Relaxed structures: Pnma GaO2H(100) on P63mc MgTe(10-10)

5 cells of GaO2H(100) on 2 of MgTe(10-10), with [001] along [1-210]; the film is strained by +1.7% and +0.2% in the plane and −0.3% along its normal. The learned potential PET-MAD placed the film on the substrate, for up to three pairs of terminations. DFT then relaxed up to 6 Å on each side of the interface, with the rest of the substrate held and the rest of the film rigid, and the same atoms of each slab alone.

The interface (40 Ga, 40 H, 20 Mg, 80 O and 20 Te atoms), relaxed in r2SCAN+rVV10:
200
Lattice="4.5544 0 0 0 14.8723 0 0 0 51.2" pbc="T T F"
Te 4.552 4.424 6.75
Te 4.552 11.861 6.75
Mg 0.001 6.939 7.61
Mg 0.001 14.375 7.61
Mg 2.276 3.749 8.173
Mg 2.276 11.185 8.173
Te 2.28 0.881 8.308
Te 2.28 8.317 8.308
Te 2.277 4.636 10.877
Te 2.277 12.072 10.877
Mg 2.276 7.42 10.969
Mg 2.276 14.856 10.969
Te 0 0.947 12.223
Mg 0 3.738 12.223
Te 0 8.383 12.223
Mg 0 11.174 12.223
Mg 0 0.02 14.852
Te 0 4.665 14.852
Mg 0 7.456 14.852
Te 0 12.101 14.852
Te 2.277 0.947 16.167
Mg 2.277 3.738 16.167
Te 2.277 8.383 16.167
Mg 2.277 11.174 16.167
Mg 2.277 0.02 18.796
Te 2.277 4.665 18.796
Mg 2.277 7.456 18.796
Te 2.277 12.101 18.796
Te 0.032 8.392 20.054
Mg 4.54 11.174 20.105
Te 0.034 0.937 20.167
Mg 4.534 3.743 20.161
Mg 0.369 7.417 22.645
Te 4.159 12.184 22.722
Mg 0.381 0.001 22.805
Te 3.951 4.734 22.755
Mg 1.808 10.972 23.82
Te 2.68 8.394 23.86
Te 2.672 1.061 24.027
Mg 1.48 3.663 24.146
H 0.17 5.325 25.753
O 1.14 5.285 25.814
H 0.142 11.225 25.787
O 1.117 11.199 25.786
O 0.857 2.652 25.939
O 0.872 14.083 25.998
H 4.466 2.634 26.223
O 0.793 8.262 26.183
H 4.48 14.094 26.276
H 4.394 8.259 26.436
Ga 1.905 0.821 26.675
Ga 1.83 6.806 26.922
Ga 1.825 9.713 26.968
Ga 1.844 12.744 27
Ga 1.859 3.854 27.12
O 3.006 2.361 27.343
O 2.997 11.234 27.34
O 3.032 14.202 27.337
O 3.02 5.328 27.396
O 2.997 8.264 27.425
O 0.745 0.863 28.351
O 0.676 3.831 28.545
O 0.728 6.768 28.501
O 0.699 9.786 28.505
O 0.705 12.718 28.503
Ga 4.136 2.299 28.908
Ga 4.097 11.253 28.933
Ga 4.163 14.252 28.89
Ga 4.108 5.325 28.962
Ga 4.148 8.269 28.954
H 2.089 0.844 29.368
H 2.029 6.788 29.497
H 2.035 9.773 29.511
H 2.04 12.738 29.526
H 2.025 3.822 29.589
O 3.019 0.837 29.749
O 2.988 3.817 29.819
O 2.977 6.795 29.815
O 2.99 9.765 29.805
O 2.997 12.744 29.795
O 0.207 2.329 30.889
O 0.207 5.303 30.889
O 0.207 8.278 30.889
O 0.207 11.252 30.889
O 0.207 14.227 30.889
H 1.146 2.35 31.222
H 1.146 5.325 31.222
H 1.146 8.299 31.222
H 1.146 11.274 31.222
H 1.146 14.248 31.222
Ga 3.617 0.837 31.737
Ga 3.617 3.811 31.737
Ga 3.617 6.786 31.737
Ga 3.617 9.76 31.737
Ga 3.617 12.735 31.737
O 2.48 2.321 32.226
O 2.48 5.296 32.226
O 2.48 8.27 32.226
O 2.48 11.244 32.226
O 2.48 14.219 32.226
O 0.201 0.827 33.312
O 0.201 3.801 33.312
O 0.201 6.776 33.312
O 0.201 9.75 33.312
O 0.201 12.725 33.312
Ga 1.338 2.318 33.799
Ga 1.338 5.292 33.799
Ga 1.338 8.267 33.799
Ga 1.338 11.241 33.799
Ga 1.338 14.215 33.799
H 3.406 0.856 34.316
H 3.406 3.83 34.316
H 3.406 6.805 34.316
H 3.406 9.779 34.316
H 3.406 12.754 34.316
O 2.469 0.833 34.654
O 2.469 3.808 34.654
O 2.469 6.782 34.654
O 2.469 9.756 34.654
O 2.469 12.731 34.654
O 0.708 2.314 35.75
O 0.708 5.288 35.75
O 0.708 8.263 35.75
O 0.708 11.237 35.75
O 0.708 14.212 35.75
H 4.323 2.286 36.08
H 4.323 5.261 36.08
H 4.323 8.235 36.08
H 4.323 11.21 36.08
H 4.323 14.184 36.08
Ga 1.853 0.831 36.606
Ga 1.853 3.805 36.606
Ga 1.853 6.78 36.606
Ga 1.853 9.754 36.606
Ga 1.853 12.729 36.606
O 2.99 2.322 37.102
O 2.99 5.296 37.102
O 2.99 8.271 37.102
O 2.99 11.245 37.102
O 2.99 14.22 37.102
O 0.713 0.839 38.182
O 0.713 3.814 38.182
O 0.713 6.788 38.182
O 0.713 9.762 38.182
O 0.713 12.737 38.182
Ga 4.135 2.322 38.669
Ga 4.135 5.296 38.669
Ga 4.135 8.271 38.669
Ga 4.135 11.245 38.669
Ga 4.135 14.22 38.669
H 2.066 0.81 39.174
H 2.066 3.784 39.174
H 2.066 6.759 39.174
H 2.066 9.733 39.174
H 2.066 12.707 39.174
O 3.001 0.834 39.515
O 3.001 3.809 39.515
O 3.001 6.783 39.515
O 3.001 9.757 39.515
O 3.001 12.732 39.515
O 0.202 2.313 40.622
O 0.202 5.287 40.622
O 0.202 8.262 40.622
O 0.202 11.236 40.622
O 0.202 14.211 40.622
H 1.152 2.313 40.924
H 1.152 5.287 40.924
H 1.152 8.262 40.924
H 1.152 11.236 40.924
H 1.152 14.211 40.924
Ga 3.626 0.826 41.48
Ga 3.626 3.8 41.48
Ga 3.626 6.775 41.48
Ga 3.626 9.749 41.48
Ga 3.626 12.724 41.48
O 2.475 2.314 41.909
O 2.475 5.288 41.909
O 2.475 8.263 41.909
O 2.475 11.237 41.909
O 2.475 14.212 41.909
O 0.146 0.824 43.077
O 0.146 3.798 43.077
O 0.146 6.773 43.077
O 0.146 9.747 43.077
O 0.146 12.722 43.077
Ga 1.357 2.312 43.444
Ga 1.357 5.286 43.444
Ga 1.357 8.261 43.444
Ga 1.357 11.235 43.444
Ga 1.357 14.209 43.444
H 3.15 0.825 44.312
H 3.15 3.8 44.312
H 3.15 6.774 44.312
H 3.15 9.749 44.312
H 3.15 12.723 44.312
O 2.182 0.824 44.441
O 2.182 3.799 44.441
O 2.182 6.773 44.441
O 2.182 9.747 44.441
O 2.182 12.722 44.441

The strained slab of Pnma GaO2H(100) alone (40 Ga, 40 H and 80 O atoms), relaxed in r2SCAN+rVV10:
160
Lattice="4.5544 0 0 0 14.8723 0 0 0 32" pbc="T T F"
O 1.005 2.325 6.769
O 1.006 5.301 6.768
O 1.004 8.274 6.769
O 1.004 11.249 6.769
O 1.005 14.224 6.768
H 0.038 2.326 6.886
H 0.038 5.301 6.885
H 0.036 8.275 6.886
H 0.036 11.249 6.885
H 0.038 14.224 6.885
Ga 1.828 0.838 7.758
Ga 1.828 3.813 7.757
Ga 1.828 6.787 7.758
Ga 1.828 9.761 7.758
Ga 1.828 12.737 7.757
O 3.041 2.325 8.137
O 3.041 5.3 8.138
O 3.04 8.274 8.137
O 3.039 11.249 8.138
O 3.04 14.223 8.138
O 0.716 0.837 9.295
O 0.715 3.813 9.293
O 0.715 6.789 9.293
O 0.714 9.763 9.292
O 0.714 12.735 9.292
Ga 4.124 2.325 9.725
Ga 4.124 5.301 9.725
Ga 4.123 8.275 9.725
Ga 4.122 11.249 9.726
Ga 4.124 14.223 9.725
H 2.042 0.839 10.289
H 2.041 3.813 10.289
H 2.041 6.789 10.29
H 2.04 9.763 10.29
H 2.04 12.738 10.289
O 2.993 0.837 10.588
O 2.992 3.812 10.587
O 2.992 6.787 10.588
O 2.991 9.761 10.588
O 2.991 12.736 10.588
O 0.195 2.323 11.687
O 0.195 5.298 11.687
O 0.195 8.272 11.687
O 0.195 11.247 11.687
O 0.195 14.221 11.687
H 1.134 2.345 12.019
H 1.134 5.319 12.019
H 1.134 8.294 12.019
H 1.134 11.268 12.019
H 1.134 14.243 12.019
Ga 3.605 0.831 12.534
Ga 3.605 3.806 12.534
Ga 3.605 6.78 12.534
Ga 3.605 9.754 12.534
Ga 3.605 12.729 12.534
O 2.468 2.315 13.024
O 2.468 5.29 13.024
O 2.468 8.264 13.024
O 2.468 11.239 13.024
O 2.468 14.213 13.024
O 0.189 0.821 14.11
O 0.189 3.795 14.11
O 0.189 6.77 14.11
O 0.189 9.744 14.11
O 0.189 12.719 14.11
Ga 1.327 2.312 14.597
Ga 1.327 5.286 14.597
Ga 1.327 8.261 14.597
Ga 1.327 11.235 14.597
Ga 1.327 14.21 14.597
H 3.395 0.85 15.114
H 3.395 3.825 15.114
H 3.395 6.799 15.114
H 3.395 9.774 15.114
H 3.395 12.748 15.114
O 2.458 0.827 15.452
O 2.458 3.802 15.452
O 2.458 6.776 15.452
O 2.458 9.751 15.452
O 2.458 12.725 15.452
O 0.696 2.308 16.547
O 0.696 5.282 16.547
O 0.696 8.257 16.547
O 0.696 11.231 16.547
O 0.696 14.206 16.547
H 4.311 2.281 16.878
H 4.311 5.255 16.878
H 4.311 8.229 16.878
H 4.311 11.204 16.878
H 4.311 14.178 16.878
Ga 1.841 0.825 17.404
Ga 1.841 3.799 17.404
Ga 1.841 6.774 17.404
Ga 1.841 9.748 17.404
Ga 1.841 12.723 17.404
O 2.978 2.316 17.9
O 2.978 5.291 17.9
O 2.978 8.265 17.9
O 2.978 11.24 17.9
O 2.978 14.214 17.9
O 0.701 0.833 18.98
O 0.701 3.808 18.98
O 0.701 6.782 18.98
O 0.701 9.757 18.98
O 0.701 12.731 18.98
Ga 4.123 2.316 19.466
Ga 4.123 5.291 19.466
Ga 4.123 8.265 19.466
Ga 4.123 11.24 19.466
Ga 4.123 14.214 19.466
H 2.054 0.804 19.972
H 2.054 3.778 19.972
H 2.054 6.753 19.972
H 2.054 9.727 19.972
H 2.054 12.702 19.972
O 2.989 0.828 20.312
O 2.989 3.803 20.312
O 2.989 6.777 20.312
O 2.989 9.752 20.312
O 2.989 12.726 20.312
O 0.19 2.307 21.42
O 0.19 5.282 21.42
O 0.19 8.256 21.42
O 0.19 11.231 21.42
O 0.19 14.205 21.42
H 1.141 2.307 21.722
H 1.141 5.282 21.722
H 1.141 8.256 21.722
H 1.141 11.231 21.722
H 1.141 14.205 21.722
Ga 3.614 0.82 22.278
Ga 3.614 3.795 22.278
Ga 3.614 6.769 22.278
Ga 3.614 9.744 22.278
Ga 3.614 12.718 22.278
O 2.464 2.308 22.707
O 2.464 5.283 22.707
O 2.464 8.257 22.707
O 2.464 11.232 22.707
O 2.464 14.206 22.707
O 0.134 0.818 23.875
O 0.134 3.792 23.875
O 0.134 6.767 23.875
O 0.134 9.741 23.875
O 0.134 12.716 23.875
Ga 1.346 2.306 24.242
Ga 1.346 5.28 24.242
Ga 1.346 8.255 24.242
Ga 1.346 11.229 24.242
Ga 1.346 14.204 24.242
H 3.138 0.82 25.109
H 3.138 3.794 25.109
H 3.138 6.769 25.109
H 3.138 9.743 25.109
H 3.138 12.717 25.109
O 2.171 0.818 25.238
O 2.171 3.793 25.238
O 2.171 6.767 25.238
O 2.171 9.742 25.238
O 2.171 12.716 25.238
